Relaxed structures from a DFT study of interstitial N at the 1/2⟨111⟩ screw dislocation in W (Im-3m)

They can include metastable forms and reference structures, such as a clean host or a free molecule. Learned potentials proposed many of the starting structures, and made any amorphous part.

The defect in the dipole's cell (NW693), relaxed in PBEsol with the first 501 atoms held:
694
Lattice="27.0911 -24.573 1.3645 27.0911 24.573 -1.3645 0 0 8.1959" pbc="T T T"
W 27.739 21.22 -1.048
W 14.846 12.286 -0.56
W 38.057 12.286 -0.622
W 18.725 10.058 -0.394
W 34.188 10.056 -0.444
W 18.725 14.513 -0.394
W 34.188 14.516 -0.444
W 18.73 5.598 -0.292
W 22.596 7.825 -0.271
W 30.321 7.82 -0.297
W 26.46 10.053 -0.285
W 22.595 12.285 -0.315
W 30.324 12.285 -0.341
W 26.46 14.517 -0.285
W 22.596 16.746 -0.27
W 30.321 16.75 -0.297
W 26.457 5.587 -0.202
W 26.457 18.983 -0.201
W 30.312 21.222 -0.164
W 18.73 1.13 -0.056
W 9.648 3.382 -0.082
W 22.593 3.359 -0.137
W 26.447 1.117 -0.048
W 26.448 23.455 -0.047
W 9.663 7.834 0.073
W 18.719 -3.354 0.215
W 14.889 -1.138 0.218
W 13.558 5.616 0.33
W 13.552 10.061 0.293
W 4.501 -1.111 0.377
W 36.767 14.515 0.355
W 14.84 -5.6 0.491
W 8.349 1.134 0.536
W 17.436 7.83 0.506
W 17.432 12.285 0.46
W 32.9 12.285 0.502
W 32.897 16.749 0.546
W 38.052 -10.062 0.614
W 4.494 3.365 0.618
W 21.306 10.056 0.584
W 29.036 10.053 0.603
W 25.172 12.285 0.616
W 21.306 14.514 0.584
W 29.035 14.518 0.603
W 13.577 1.143 0.677
W 17.444 3.369 0.681
W 21.307 5.595 0.679
W 29.031 5.586 0.688
W 25.172 7.822 0.658
W 25.172 16.748 0.659
W 29.031 18.985 0.689
W 10.966 -7.831 0.756
W 10.956 -3.378 0.835
W 25.167 3.355 0.781
W 25.166 21.217 0.783
W 21.302 1.125 0.865
W 29.02 1.113 0.852
W 8.365 5.604 0.854
W 7.092 -5.594 1.009
W 29.011 -3.359 1.044
W 17.446 -1.116 1.026
W 25.157 -1.118 0.955
W 25.147 -18.984 1.107
W 25.147 -5.588 1.108
W 21.292 -3.351 1.072
W 12.257 3.415 1.137
W 12.257 7.837 1.137
W 32.874 -18.973 1.198
W 29.008 -16.746 1.177
W 25.144 -14.517 1.191
W 21.28 -12.286 1.248
W 29.009 -12.286 1.222
W 25.144 -10.054 1.192
W 21.283 -7.821 1.204
W 29.009 -7.825 1.177
W 7.067 -1.116 1.246
W 32.879 -14.514 1.3
W 32.879 -10.059 1.301
W 17.422 -5.593 1.263
W 16.141 10.059 1.327
W 35.477 12.286 1.317
W 16.141 14.512 1.328
W 17.416 -10.056 1.35
W 13.556 -3.378 1.437
W 3.211 1.126 1.408
W 16.149 5.603 1.419
W 35.476 16.746 1.351
W 13.547 -12.287 1.528
W 36.758 -12.287 1.467
W 13.547 -7.831 1.515
W 20.017 7.828 1.501
W 23.884 10.054 1.53
W 31.611 10.053 1.461
W 20.015 12.285 1.454
W 27.748 12.285 1.518
W 23.884 14.516 1.531
W 31.611 14.518 1.461
W 20.017 16.743 1.502
W 10.935 1.141 1.594
W 7.069 3.37 1.591
W 23.882 5.591 1.617
W 27.747 7.82 1.56
W 27.747 16.75 1.561
W 23.882 18.98 1.618
W 31.605 18.983 1.552
W 40.643 -10.062 1.658
W 16.163 1.133 1.737
W 20.019 3.365 1.655
W 27.739 3.351 1.683
W 27.739 21.22 1.684
W 9.673 -5.6 1.781
W 23.876 1.121 1.778
W 27.728 -23.452 1.859
W 20.012 -1.111 1.896
W 27.729 -1.121 1.861
W 10.956 5.617 1.943
W 27.721 -18.98 2.021
W 27.722 -5.591 2.021
W 23.865 -3.352 1.955
W 23.857 -16.751 2.078
W 31.587 -16.744 2.137
W 27.72 -14.516 2.108
W 23.856 -12.286 2.12
W 27.72 -10.055 2.108
W 23.857 -7.821 2.079
W 31.587 -7.828 2.138
W 19.999 -5.588 2.088
W 5.793 -3.355 2.058
W 16.145 -3.365 2.138
W 9.624 -1.138 2.056
W 38.057 12.286 2.11
W 19.993 -14.518 2.177
W 31.589 -12.286 2.185
W 19.993 -10.054 2.177
W 1.929 -1.114 2.218
W 14.85 7.834 2.201
W 14.846 12.286 2.172
W 35.463 -14.513 2.311
W 16.127 -12.286 2.321
W 35.463 -10.06 2.311
W 16.128 -7.826 2.288
W 5.783 1.13 2.329
W 52.247 1.117 2.321
W 18.725 10.058 2.338
W 34.188 10.056 2.288
W 18.725 14.513 2.338
W 34.188 14.516 2.288
W 14.865 3.382 2.354
W 18.73 5.598 2.44
W 30.321 7.82 2.435
W 26.46 10.053 2.447
W 22.595 12.285 2.417
W 30.324 12.285 2.391
W 26.46 14.517 2.447
W 30.321 16.75 2.435
W 39.348 -12.287 2.501
W 12.256 -10.059 2.502
W 12.257 -5.603 2.502
W 12.258 -1.144 2.499
W 26.457 5.587 2.53
W 22.596 7.825 2.461
W 22.596 16.746 2.462
W 26.457 18.983 2.531
W 9.648 3.382 2.65
W 22.593 3.359 2.595
W 30.312 21.222 2.568
W 18.73 1.13 2.676
W 26.447 1.117 2.684
W 26.448 23.455 2.685
W 22.584 -1.114 2.787
W 9.663 7.834 2.805
W 26.437 -21.217 2.856
W 8.368 -3.366 2.867
W 18.719 -3.354 2.947
W 26.438 -3.355 2.857
W 30.297 -18.976 2.959
W 26.432 -16.749 2.979
W 22.568 -14.518 3.035
W 26.432 -12.285 3.023
W 22.568 -10.053 3.035
W 26.432 -7.823 2.98
W 22.573 -5.587 2.95
W 30.297 -5.596 2.959
W 14.889 -1.138 2.95
W 13.552 10.061 3.025
W 34.168 -16.743 3.132
W 30.298 -14.515 3.054
W 18.704 -12.286 3.137
W 30.298 -10.057 3.055
W 18.707 -7.823 3.093
W 34.168 -7.831 3.133
W 4.501 -1.111 3.109
W 13.558 5.616 3.062
W 36.767 14.515 3.087
W 34.172 -12.286 3.178
W 14.84 -5.6 3.223
W 17.436 7.83 3.238
W 17.432 12.285 3.192
W 32.9 12.285 3.234
W 38.052 -14.512 3.345
W 14.837 -10.058 3.283
W 38.052 -10.062 3.346
W 8.349 1.134 3.268
W 21.306 10.056 3.316
W 29.036 10.053 3.335
W 25.172 12.285 3.348
W 21.306 14.514 3.316
W 29.035 14.518 3.335
W 32.897 16.749 3.278
W 13.577 1.143 3.409
W 4.494 3.365 3.35
W 17.444 3.369 3.413
W 21.307 5.595 3.411
W 29.031 5.586 3.42
W 25.172 7.822 3.39
W 25.172 16.748 3.391
W 29.031 18.985 3.421
W 10.966 -7.831 3.488
W 25.167 3.355 3.513
W 25.166 21.217 3.515
W 10.956 -3.378 3.567
W 21.302 1.125 3.597
W 29.02 1.113 3.584
W 8.365 5.604 3.586
W 7.092 -5.594 3.741
W 25.157 -1.118 3.687
W 29.011 -21.213 3.774
W 25.147 -18.984 3.839
W 25.147 -5.588 3.84
W 21.292 -3.351 3.804
W 29.011 -3.359 3.776
W 17.446 -1.116 3.758
W 32.874 -18.973 3.93
W 29.008 -16.746 3.909
W 25.144 -14.517 3.923
W 25.144 -10.054 3.924
W 21.283 -7.821 3.936
W 29.009 -7.825 3.909
W 12.257 3.415 3.869
W 12.257 7.837 3.869
W 32.879 -14.514 4.032
W 21.28 -12.286 3.98
W 29.009 -12.286 3.954
W 32.879 -10.059 4.033
W 17.422 -5.593 3.995
W 7.067 -1.116 3.978
W 35.477 12.286 4.049
W 17.416 -10.056 4.082
W 3.211 1.126 4.14
W 16.141 10.059 4.059
W 16.141 14.512 4.06
W 35.476 16.746 4.083
W 36.758 -12.287 4.199
W 13.547 -7.831 4.247
W 13.556 -3.378 4.169
W 16.149 5.603 4.151
W 20.017 7.828 4.233
W 31.611 10.053 4.193
W 20.015 12.285 4.186
W 31.611 14.518 4.193
W 20.017 16.743 4.234
W 13.547 -12.287 4.26
W 10.935 1.141 4.326
W 7.069 3.37 4.323
W 23.882 5.591 4.349
W 27.747 7.82 4.292
W 23.884 10.054 4.262
W 27.748 12.285 4.25
W 23.884 14.516 4.263
W 27.747 16.75 4.293
W 31.605 18.983 4.283
W 40.643 -10.062 4.39
W 20.019 3.365 4.387
W 27.739 3.351 4.415
W 23.882 18.98 4.35
W 27.739 21.22 4.416
W 9.673 -5.6 4.513
W 16.163 1.133 4.469
W 23.876 1.121 4.51
W 27.728 -23.452 4.591
W 20.012 -1.111 4.628
W 27.729 -1.121 4.593
W 23.865 -3.352 4.687
W 10.956 5.617 4.675
W 27.721 -18.98 4.753
W 23.857 -16.751 4.81
W 27.72 -14.516 4.84
W 27.72 -10.055 4.84
W 23.857 -7.821 4.811
W 19.999 -5.588 4.82
W 27.722 -5.591 4.753
W 5.793 -3.355 4.79
W 9.624 -1.138 4.788
W 38.057 12.286 4.842
W 31.587 -16.744 4.869
W 19.993 -14.518 4.909
W 23.856 -12.286 4.852
W 31.589 -12.286 4.917
W 19.993 -10.054 4.909
W 31.587 -7.828 4.87
W 16.145 -3.365 4.87
W 14.85 7.834 4.933
W 14.846 12.286 4.904
W 35.463 -14.513 5.043
W 35.463 -10.06 5.043
W 16.128 -7.827 5.02
W 1.929 -1.114 4.95
W 34.188 10.056 5.02
W 34.188 14.516 5.02
W 16.127 -12.286 5.053
W 5.783 1.13 5.061
W 52.247 1.117 5.053
W 14.865 3.382 5.086
W 18.725 10.058 5.07
W 22.595 12.285 5.149
W 30.324 12.285 5.123
W 18.725 14.513 5.07
W 39.348 -12.287 5.233
W 12.256 -10.059 5.234
W 12.257 -5.603 5.234
W 12.258 -1.144 5.231
W 18.73 5.598 5.172
W 22.596 7.825 5.193
W 30.321 7.82 5.167
W 26.46 10.053 5.179
W 26.46 14.517 5.179
W 22.596 16.746 5.194
W 30.321 16.75 5.167
W 22.593 3.359 5.327
W 26.457 5.587 5.262
W 26.457 18.983 5.263
W 30.312 21.222 5.3
W 18.73 1.13 5.408
W 26.447 1.117 5.416
W 9.648 3.382 5.382
W 26.448 23.455 5.417
W 22.584 -1.114 5.519
W 9.663 7.834 5.537
W 26.437 -21.217 5.588
W 8.368 -3.366 5.599
W 26.438 -3.355 5.589
W 30.297 -18.976 5.691
W 26.432 -16.749 5.711
W 26.432 -7.823 5.712
W 22.573 -5.587 5.682
W 30.297 -5.596 5.691
W 18.719 -3.354 5.679
W 14.889 -1.138 5.682
W 22.568 -14.518 5.767
W 30.298 -14.515 5.786
W 26.432 -12.285 5.755
W 22.568 -10.053 5.767
W 30.298 -10.057 5.786
W 18.707 -7.823 5.825
W 4.501 -1.111 5.841
W 13.558 5.616 5.794
W 13.552 10.061 5.757
W 36.767 14.515 5.819
W 34.168 -16.743 5.864
W 18.704 -12.286 5.869
W 34.172 -12.286 5.91
W 34.168 -7.831 5.865
W 17.432 12.285 5.924
W 14.837 -10.058 6.015
W 14.84 -5.6 5.955
W 8.349 1.134 6
W 17.436 7.83 5.97
W 21.306 10.056 6.048
W 32.9 12.285 5.966
W 21.306 14.514 6.048
W 32.897 16.749 6.01
W 38.052 -14.512 6.077
W 38.052 -10.062 6.078
W 13.577 1.143 6.141
W 4.494 3.365 6.082
W 17.444 3.369 6.145
W 21.307 5.595 6.143
W 25.172 7.822 6.122
W 29.036 10.053 6.067
W 25.172 12.285 6.08
W 29.035 14.518 6.067
W 25.172 16.748 6.123
W 10.966 -7.831 6.22
W 25.167 3.355 6.245
W 29.031 5.586 6.152
W 29.031 18.985 6.153
W 25.166 21.217 6.247
W 10.956 -3.378 6.299
W 21.302 1.125 6.329
W 29.02 1.113 6.316
W 8.365 5.604 6.318
W 25.157 -1.118 6.419
W 29.011 -21.213 6.506
W 7.092 -5.594 6.473
W 21.292 -3.351 6.536
W 29.011 -3.359 6.508
W 17.446 -1.116 6.49
W 25.147 -18.984 6.571
W 29.008 -16.746 6.641
W 29.009 -7.825 6.641
W 25.147 -5.588 6.572
W 12.257 3.415 6.601
W 12.257 7.837 6.601
W 32.874 -18.973 6.662
W 25.144 -14.517 6.655
W 21.28 -12.286 6.712
W 29.009 -12.286 6.686
W 25.144 -10.054 6.655
W 21.283 -7.821 6.668
W 17.422 -5.593 6.727
W 7.067 -1.116 6.71
W 32.879 -14.514 6.764
W 17.416 -10.056 6.814
W 32.879 -10.059 6.765
W 16.141 10.059 6.791
W 35.477 12.286 6.781
W 16.141 14.512 6.792
W 35.476 16.746 6.815
W 36.758 -12.287 6.931
W 13.556 -3.378 6.901
W 3.211 1.126 6.872
W 16.149 5.603 6.883
W 31.611 10.053 6.925
W 20.015 12.285 6.918
W 31.611 14.518 6.926
W 13.547 -12.287 6.992
W 13.547 -7.831 6.979
W 20.017 7.828 6.965
W 27.747 7.82 7.024
W 23.884 10.054 6.994
W 27.748 12.285 6.982
W 23.884 14.516 6.995
W 20.017 16.743 6.966
W 27.747 16.75 7.025
W 31.605 18.983 7.016
W 40.643 -10.062 7.122
W 10.935 1.141 7.058
W 7.069 3.37 7.055
W 20.019 3.365 7.119
W 27.739 3.351 7.147
W 23.882 5.591 7.081
W 23.882 18.98 7.082
W 9.673 -5.6 7.245
W 16.163 1.133 7.201
W 23.876 1.121 7.242
W 27.728 -23.452 7.323
W 27.729 -1.121 7.325
W 23.865 -3.352 7.419
W 20.012 -1.111 7.36
W 10.956 5.617 7.407
W 27.721 -18.98 7.485
W 23.857 -16.751 7.542
W 23.857 -7.821 7.543
W 27.722 -5.591 7.485
W 5.793 -3.355 7.522
W 9.624 -1.138 7.52
W 31.587 -16.744 7.601
W 19.993 -14.518 7.641
W 27.72 -14.516 7.572
W 23.856 -12.286 7.584
W 31.589 -12.286 7.649
W 19.993 -10.054 7.641
W 27.72 -10.055 7.572
W 31.587 -7.828 7.602
W 19.999 -5.588 7.552
W 16.145 -3.365 7.602
W 1.929 -1.114 7.682
W 14.85 7.834 7.665
W 35.463 -14.513 7.775
W 16.127 -12.286 7.785
W 35.463 -10.06 7.775
W 16.128 -7.827 7.752
W 5.783 1.13 7.793
W 52.247 1.117 7.785
W 14.865 3.382 7.819
W 39.348 -12.287 7.966
W 12.256 -10.059 7.966
W 12.257 -5.603 7.966
W 12.258 -1.144 7.963
W 26.437 -21.217 8.32
W 8.368 -3.366 8.331
W 26.438 -3.355 8.321
W 22.584 -1.114 8.251
W 30.297 -18.976 8.423
W 26.432 -16.749 8.443
W 26.432 -7.823 8.444
W 22.573 -5.587 8.414
W 30.297 -5.596 8.423
W 22.568 -14.518 8.499
W 30.298 -14.515 8.518
W 26.432 -12.285 8.487
W 22.568 -10.053 8.499
W 30.298 -10.057 8.519
W 34.168 -16.743 8.596
W 18.704 -12.286 8.601
W 34.172 -12.286 8.642
W 18.707 -7.823 8.557
W 34.168 -7.831 8.597
W 14.837 -10.058 8.748
W 38.052 -14.512 8.809
W 29.011 -21.213 9.238
W 30.307 3.351 -0.16
W 44.519 5.593 -0.12
W 40.662 3.365 0.061
W 34.158 -3.372 0.239
W 40.638 7.825 0.155
W 47.117 -3.372 0.276
W 43.287 -1.154 0.313
W 38.027 -1.149 0.3
W 50.971 -1.123 0.407
W 36.757 5.601 0.446
W 36.768 10.057 0.36
W 47.116 1.108 0.509
W 38.048 -5.613 0.582
W 32.895 7.825 0.552
W 36.673 1.138 0.718
W 32.873 3.355 0.705
W 43.252 3.359 0.729
W 47.095 5.591 0.711
W 21.309 18.973 0.676
W 41.941 -7.835 0.833
W 43.221 7.826 0.916
W 41.956 -3.376 0.984
W 32.868 -1.135 0.976
W 45.822 -5.603 1.067
W 39.348 10.058 1.141
W 21.284 -16.75 1.2
W 32.875 -5.6 1.203
W 49.687 -3.363 1.223
W 39.349 5.588 1.163
W 17.415 -14.517 1.349
W 36.74 -3.383 1.299
W 45.836 -1.137 1.281
W 39.257 1.169 1.3
W 36.755 -7.834 1.439
W 42.085 1.079 1.358
W 49.682 1.113 1.411
W 35.475 7.828 1.362
W 35.434 3.37 1.525
W 45.825 3.352 1.553
W 31.6 5.59 1.557
W 40.649 -5.612 1.695
W 31.584 1.109 1.753
W 41.936 5.596 1.848
W 44.526 -7.832 1.868
W 35.436 -1.137 1.93
W 41.928 10.055 1.919
W 23.869 -21.22 1.95
W 31.583 -3.367 1.989
W 44.542 -3.378 2.029
W 40.682 -1.188 1.997
W 38.058 7.829 2.137
W 35.456 -5.603 2.227
W 48.402 -1.131 2.216
W 44.554 1.109 2.349
W 37.997 3.39 2.271
W 48.391 3.351 2.425
W 34.174 5.596 2.392
W 39.347 -7.838 2.502
W 39.345 -3.406 2.507
W 34.137 1.114 2.629
W 30.307 3.351 2.572
W 44.52 5.596 2.611
W 43.239 -5.604 2.777
W 30.3 -1.128 2.779
N 40.633 1.281 2.757
W 40.641 3.35 2.811
W 22.575 -18.984 2.945
W 40.638 7.826 2.886
W 34.159 -3.371 2.971
W 47.115 -3.37 3.008
W 38.022 -1.15 3.025
W 18.708 -16.749 3.086
W 43.266 -1.139 3.056
W 50.97 -1.123 3.139
W 36.767 10.057 3.092
W 47.119 1.109 3.239
W 36.752 5.607 3.179
W 38.047 -5.615 3.312
W 32.894 7.825 3.284
W 36.679 1.139 3.447
W 32.872 3.355 3.437
W 47.095 5.591 3.443
W 21.309 18.974 3.408
W 43.275 3.377 3.467
W 41.94 -7.834 3.565
W 43.217 7.823 3.65
W 41.962 -3.381 3.716
W 32.869 -1.134 3.708
W 45.822 -5.603 3.799
W 21.284 -16.75 3.932
W 32.874 -5.6 3.935
W 39.342 5.604 3.892
W 39.348 10.057 3.873
W 36.74 -3.379 4.034
W 49.688 -3.363 3.955
W 45.835 -1.136 4.013
W 17.416 -14.517 4.081
W 49.683 1.112 4.142
W 35.473 7.829 4.094
W 36.755 -7.834 4.172
W 42.014 1.134 4.23
W 39.188 1.153 4.186
W 35.436 3.368 4.262
W 45.828 3.356 4.29
W 31.601 5.59 4.29
W 40.649 -5.614 4.426
W 31.584 1.11 4.485
W 44.526 -7.832 4.6
W 41.929 5.588 4.58
W 23.869 -21.22 4.682
W 31.584 -3.367 4.721
W 35.436 -1.136 4.663
W 41.928 10.056 4.651
W 44.54 -3.372 4.762
W 40.672 -1.145 4.782
W 48.402 -1.131 4.948
W 38.055 7.831 4.872
W 35.457 -5.604 4.958
W 38.012 3.388 5.004
W 44.573 1.109 5.079
W 34.174 5.595 5.124
W 39.348 -7.837 5.234
W 39.347 -3.412 5.235
W 48.392 3.351 5.156
W 30.307 3.351 5.304
W 44.516 5.592 5.344
W 34.146 1.115 5.361
W 43.24 -5.604 5.509
W 30.3 -1.128 5.51
W 40.64 3.372 5.554
W 40.638 7.826 5.618
W 22.576 -18.984 5.677
W 34.159 -3.373 5.703
W 47.116 -3.37 5.739
W 18.707 -16.749 5.818
W 38.027 -1.158 5.761
W 43.266 -1.139 5.781
W 36.768 10.057 5.824
W 50.971 -1.123 5.871
W 36.75 5.607 5.911
W 38.048 -5.615 6.046
W 47.124 1.109 5.97
W 32.895 7.825 6.016
W 21.309 18.974 6.14
W 36.686 1.134 6.193
W 32.874 3.354 6.17
W 43.252 3.358 6.194
W 47.094 5.591 6.175
W 41.939 -7.834 6.297
W 41.959 -3.379 6.446
W 32.87 -1.135 6.44
W 43.219 7.822 6.38
W 45.823 -5.603 6.53
W 39.344 5.601 6.627
W 39.348 10.058 6.606
W 21.284 -16.751 6.664
W 32.875 -5.6 6.667
W 49.688 -3.363 6.687
W 45.84 -1.139 6.744
W 17.415 -14.517 6.812
W 36.74 -3.384 6.768
W 39.279 1.135 6.827
W 35.474 7.828 6.827
W 36.755 -7.834 6.904
W 42.007 1.109 6.908
W 49.682 1.112 6.876
W 35.442 3.368 6.992
W 45.824 3.353 7.019
W 31.601 5.59 7.021
W 40.648 -5.613 7.16
W 31.585 1.109 7.215
W 44.526 -7.832 7.332
W 41.934 5.596 7.312
W 23.869 -21.22 7.414
W 35.434 -1.141 7.394
W 41.928 10.056 7.382
W 31.583 -3.367 7.453
W 44.541 -3.378 7.491
W 40.685 -1.13 7.484
W 38.058 7.827 7.603
W 35.457 -5.604 7.69
W 48.401 -1.131 7.68
W 38.024 3.381 7.727
W 44.578 1.102 7.791
W 48.39 3.351 7.888
W 34.174 5.596 7.856
W 39.348 -7.837 7.967
W 39.347 -3.401 7.965
W 34.137 1.113 8.093
W 43.239 -5.607 8.24
W 30.3 -1.127 8.242
W 22.576 -18.985 8.409
W 18.708 -16.749 8.549
